Relaxed structures from a DFT study of gaseous Ru(CO)4(N2); name: tetracarbonyl(dinitrogen)ruthenium

They can include metastable forms and fragments. An ion may have rearranged or come apart. Learned potentials proposed many of the starting structures.

The neutral form of Ru(CO)4(N2) (4 C, 2 N, 4 O and 1 Ru atoms, singlet), relaxed in ωB97X-D3(BJ):
11
pbc="F F F"
Ru 0.012 -0.001 0.005
C -0.494 1.318 1.355
O -0.754 2.086 2.155
C 0.743 0.594 -1.705
O 1.201 0.941 -2.689
C -0.182 -1.909 0.38
O -0.262 -3.021 0.612
C 1.751 -0.052 0.721
O 2.802 -0.084 1.154
N -1.904 0.051 -0.785
N -2.914 0.077 -1.202

The cation of Ru(CO)4(N2) (4 C, 2 N, 4 O and 1 Ru atoms, charge +1, doublet), relaxed in ωB97X-D3(BJ):
11
pbc="F F F"
Ru 0.01 -0.226 0.319
C 1.936 -0.7 0.083
O 3.017 -0.975 -0.038
C 0.537 1.282 1.519
O 0.832 2.121 2.203
C -1.908 0.099 0.768
O -2.985 0.272 1.033
C -0.51 -1.876 -0.678
O -0.803 -2.81 -1.226
N -0.049 1.093 -1.547
N -0.077 1.721 -2.437

The anion of Ru(CO)4(N2) (4 C, 2 N, 4 O and 1 Ru atoms, charge -1, doublet), relaxed in ωB97X-D3(BJ):
11
pbc="F F F"
Ru 0.178 0.628 0.49
C 0.888 1.972 1.667
O 1.377 2.747 2.374
C -0.045 1.024 -1.371
O -0.134 1.2 -2.512
C -0.93 -0.76 1.207
O -1.548 -1.652 1.61
C 1.728 -0.38 0.327
O 2.693 -1.01 0.225
N -2.549 -1.58 -1.933
N -1.657 -2.189 -2.084
